Relaxed surfaces of ZrO2 (P21/c)

Miller indices refer to the conventional cell with roughly a = 5.1 Å, b = 5.2 Å, c = 5.3 Å, beta = 99.2°. A slab's termination, or an adsorbate's site, needn't be the most stable one. Unless it was free, the lattice is the bulk crystal's, which may come from another functional.

A (11-1) slab with H2O added as an adsorbate (2 H, 25 O and 12 Zr atoms), relaxed in r2SCAN with the first 12 atoms held:
39
Lattice="6.7828 0 0 3.2545 6.5789 0 0 0 23.8337" pbc="T T F"
O 5.068 5.807 6.256
O 4.814 0.089 6.709
O 3.316 3.438 6.794
O 6.987 1.239 7.216
Zr 3.311 5.697 7.16
Zr 4.971 2.039 7.415
O 6.367 3.634 7.362
Zr 1.529 2.752 7.69
Zr 6.445 5.701 7.677
O 2.999 1.301 8.212
O 8.46 4.737 8.405
O 4.516 5.546 8.749
O 5.204 1.812 9.4
O 1.253 2.493 9.778
O 6.699 5.929 9.985
Zr 3.238 1.542 10.319
Zr 8.237 4.571 10.54
O 3.422 3.581 10.558
Zr 4.755 5.161 10.791
O 9.587 6.116 10.795
Zr 6.524 1.571 11.021
O 6.285 3.773 11.368
O 1.71 0.646 11.553
O 4.583 1.262 11.893
O 8.435 4.284 12.598
O 4.555 5.002 12.959
O 6.744 1.837 13.125
Zr 6.529 4.024 13.633
Zr 1.432 0.411 13.732
O 2.813 1.971 13.845
Zr 4.76 1.09 13.886
Zr 2.926 4.039 14.121
O 6.606 6.08 14.07
O 9.58 6.222 14.51
O 4.934 3.04 14.634
O 7.945 3.762 15.093
H 1.19 2.319 15.659
O 1.239 1.303 15.822
H 7.199 1.024 16.24

A (11-1) slab with H2O added as an adsorbate (2 H, 25 O and 12 Zr atoms), relaxed in r2SCAN with the first 12 atoms held:
39
Lattice="6.7828 0 0 3.2545 6.5789 0 0 0 23.8337" pbc="T T F"
O 5.068 5.807 6.256
O 4.814 0.089 6.709
O 3.316 3.438 6.794
O 6.987 1.239 7.216
Zr 3.311 5.697 7.16
Zr 4.971 2.039 7.415
O 6.367 3.634 7.362
Zr 1.529 2.752 7.69
Zr 6.445 5.701 7.677
O 2.999 1.301 8.212
O 8.46 4.737 8.405
O 4.516 5.546 8.749
O 5.201 1.801 9.399
O 1.258 2.479 9.78
O 6.707 5.937 9.99
Zr 3.24 1.538 10.307
O 3.428 3.587 10.508
Zr 8.249 4.567 10.56
Zr 4.757 5.138 10.787
O 9.578 6.124 10.831
Zr 6.512 1.589 11.011
O 6.297 3.775 11.331
O 1.718 0.642 11.551
O 4.547 1.334 11.923
O 8.486 4.191 12.609
O 4.54 4.963 12.953
O 6.762 1.841 13.094
Zr 1.438 0.396 13.629
Zr 6.565 4.012 13.635
Zr 4.788 1.08 13.905
O 6.628 6.087 13.957
O 2.748 1.908 14.146
Zr 2.95 4.022 14.225
O 9.671 6.303 14.519
O 4.952 3.006 14.613
O 7.877 3.907 15.099
H 2.231 3.905 16.628
O 3.193 4.079 16.58
H 3.665 3.296 16.883

A (11-1) slab with H2O added as an adsorbate (2 H, 25 O and 12 Zr atoms), relaxed in r2SCAN with the first 12 atoms held:
39
Lattice="6.7828 0 0 3.2545 6.5789 0 0 0 23.8337" pbc="T T F"
O 5.068 5.807 6.256
O 4.814 0.089 6.709
O 3.316 3.438 6.794
O 6.987 1.239 7.216
Zr 3.311 5.697 7.16
Zr 4.971 2.039 7.415
O 6.367 3.634 7.362
Zr 1.529 2.752 7.69
Zr 6.445 5.701 7.677
O 2.999 1.301 8.212
O 8.46 4.737 8.405
O 4.516 5.546 8.749
O 5.211 1.818 9.402
O 1.241 2.506 9.775
O 6.705 5.923 9.981
Zr 3.238 1.556 10.323
Zr 8.231 4.567 10.547
O 3.421 3.591 10.58
Zr 4.753 5.196 10.769
O 9.579 6.107 10.786
Zr 6.537 1.551 11.027
O 6.257 3.781 11.382
O 1.711 0.654 11.519
O 4.589 1.247 11.886
O 8.411 4.264 12.608
O 4.537 5.013 12.964
O 6.739 1.841 13.137
Zr 6.451 4.049 13.554
O 2.811 1.995 13.814
Zr 1.416 0.446 13.862
Zr 4.757 1.076 13.87
O 6.618 6.064 14.039
Zr 2.968 4.044 14.073
O 9.504 6.176 14.456
O 4.932 3.067 14.61
O 7.917 3.756 15.155
H 7.896 2.852 15.557
O 1.32 1.094 15.801
H 0.638 0.693 16.346

A (11-1) slab with NH3 added as an adsorbate (3 H, 1 N, 24 O and 12 Zr atoms), relaxed in r2SCAN with the first 12 atoms held:
40
Lattice="6.7828 0 0 3.2545 6.5789 0 0 0 23.8337" pbc="T T F"
O 5.068 5.807 6.256
O 4.814 0.089 6.709
O 3.316 3.438 6.794
O 6.987 1.239 7.216
Zr 3.311 5.697 7.16
Zr 4.971 2.039 7.415
O 6.367 3.634 7.362
Zr 1.529 2.752 7.69
Zr 6.445 5.701 7.677
O 2.999 1.301 8.212
O 8.46 4.737 8.405
O 4.516 5.546 8.749
O 5.22 1.774 9.402
O 1.244 2.48 9.786
O 6.703 5.918 9.999
Zr 3.262 1.541 10.345
O 3.448 3.595 10.456
Zr 8.255 4.532 10.534
Zr 4.758 5.151 10.753
O 9.572 6.09 10.858
Zr 6.449 1.555 11.065
O 6.319 3.764 11.363
O 1.691 0.657 11.557
O 4.547 1.402 11.94
O 8.528 4.033 12.594
O 4.571 4.922 12.869
O 6.74 1.805 13.229
Zr 6.51 4.007 13.517
Zr 1.516 0.397 13.621
O 6.68 6.043 13.74
Zr 3.05 4.028 14.114
Zr 4.824 1.052 14.212
O 2.763 1.895 14.257
O 4.96 3.142 14.612
O 3.1 6.139 14.564
O 7.958 4.107 15.181
H 7.829 4.97 15.641
N 4.602 0.439 16.211
H 5.414 0.273 16.792
H 3.837 0.718 16.81

A (11-1) slab with NH3 added as an adsorbate (3 H, 1 N, 24 O and 12 Zr atoms), relaxed in r2SCAN with the first 12 atoms held:
40
Lattice="6.7828 0 0 3.2545 6.5789 0 0 0 23.8337" pbc="T T F"
O 5.068 5.807 6.256
O 4.814 0.089 6.709
O 3.316 3.438 6.794
O 6.987 1.239 7.216
Zr 3.311 5.697 7.16
Zr 4.971 2.039 7.415
O 6.367 3.634 7.362
Zr 1.529 2.752 7.69
Zr 6.445 5.701 7.677
O 2.999 1.301 8.212
O 8.46 4.737 8.405
O 4.516 5.546 8.749
O 5.212 1.784 9.403
O 1.246 2.475 9.777
O 6.711 5.935 9.997
Zr 3.249 1.552 10.323
O 3.443 3.599 10.455
Zr 8.245 4.556 10.542
Zr 4.769 5.139 10.771
O 9.569 6.106 10.866
Zr 6.487 1.575 11.034
O 6.313 3.769 11.346
O 1.708 0.661 11.546
O 4.541 1.382 11.947
O 8.523 4.074 12.571
O 4.559 4.941 12.904
O 6.751 1.818 13.16
Zr 1.481 0.376 13.609
Zr 6.575 4.008 13.617
O 6.673 6.071 13.81
Zr 4.812 1.098 14.013
O 2.77 1.875 14.222
Zr 2.95 4.013 14.15
O 4.961 3.081 14.647
O 9.806 6.224 14.559
O 7.956 4.021 15.092
H 7.776 5.908 16.125
N 4.525 0.344 16.271
H 3.667 0.621 16.731
H 5.302 0.566 16.881

A (11-1) slab with NH3 added as an adsorbate (3 H, 1 N, 24 O and 12 Zr atoms), relaxed in r2SCAN with the first 12 atoms held:
40
Lattice="6.7828 0 0 3.2545 6.5789 0 0 0 23.8337" pbc="T T F"
O 5.068 5.807 6.256
O 4.814 0.089 6.709
O 3.316 3.438 6.794
O 6.987 1.239 7.216
Zr 3.311 5.697 7.16
Zr 4.971 2.039 7.415
O 6.367 3.634 7.362
Zr 1.529 2.752 7.69
Zr 6.445 5.701 7.677
O 2.999 1.301 8.212
O 8.46 4.737 8.405
O 4.516 5.546 8.749
O 5.205 1.822 9.402
O 1.25 2.495 9.775
O 6.704 5.937 9.985
Zr 3.237 1.558 10.316
Zr 8.229 4.578 10.546
O 3.42 3.593 10.57
Zr 4.761 5.172 10.782
O 9.584 6.119 10.797
Zr 6.528 1.576 11.024
O 6.276 3.777 11.364
O 1.715 0.658 11.549
O 4.582 1.268 11.888
O 8.42 4.302 12.599
O 4.557 5.013 12.968
O 6.748 1.855 13.138
Zr 1.419 0.41 13.744
Zr 6.529 4.046 13.659
Zr 4.761 1.11 13.87
O 2.804 1.983 13.85
Zr 2.904 4.045 14.116
O 6.601 6.107 14.117
O 9.573 6.251 14.493
O 4.938 3.05 14.664
O 7.944 3.824 15.096
H 1.188 2.13 15.912
N 1.355 1.115 16.022
H 0.595 0.701 16.548
H 2.214 1.002 16.546

A (11-1) slab (24 O and 12 Zr atoms), relaxed in r2SCAN with the first 12 atoms held:
36
Lattice="6.7828 0 0 3.2545 6.5789 0 0 0 23.8337" pbc="T T F"
O 5.068 5.807 6.256
O 4.814 0.089 6.709
O 3.316 3.438 6.794
O 6.987 1.239 7.216
Zr 3.311 5.697 7.16
Zr 4.971 2.039 7.415
O 6.367 3.634 7.362
Zr 1.529 2.752 7.69
Zr 6.445 5.701 7.677
O 2.999 1.301 8.212
O 8.46 4.737 8.405
O 4.516 5.546 8.749
O 5.204 1.802 9.404
O 1.253 2.477 9.777
O 6.71 5.943 9.994
Zr 3.241 1.554 10.311
O 3.433 3.596 10.499
Zr 8.242 4.57 10.551
Zr 4.767 5.147 10.782
O 9.575 6.12 10.835
Zr 6.512 1.584 11.022
O 6.299 3.774 11.339
O 1.719 0.66 11.558
O 4.55 1.335 11.93
O 8.491 4.177 12.586
O 4.549 4.98 12.928
O 6.754 1.838 13.122
Zr 1.442 0.386 13.644
Zr 6.564 4.017 13.656
Zr 4.782 1.1 13.918
O 6.64 6.084 13.979
O 2.768 1.902 14.111
Zr 2.915 4.022 14.173
O 9.693 6.279 14.54
O 4.94 3.049 14.626
O 7.941 3.909 15.078
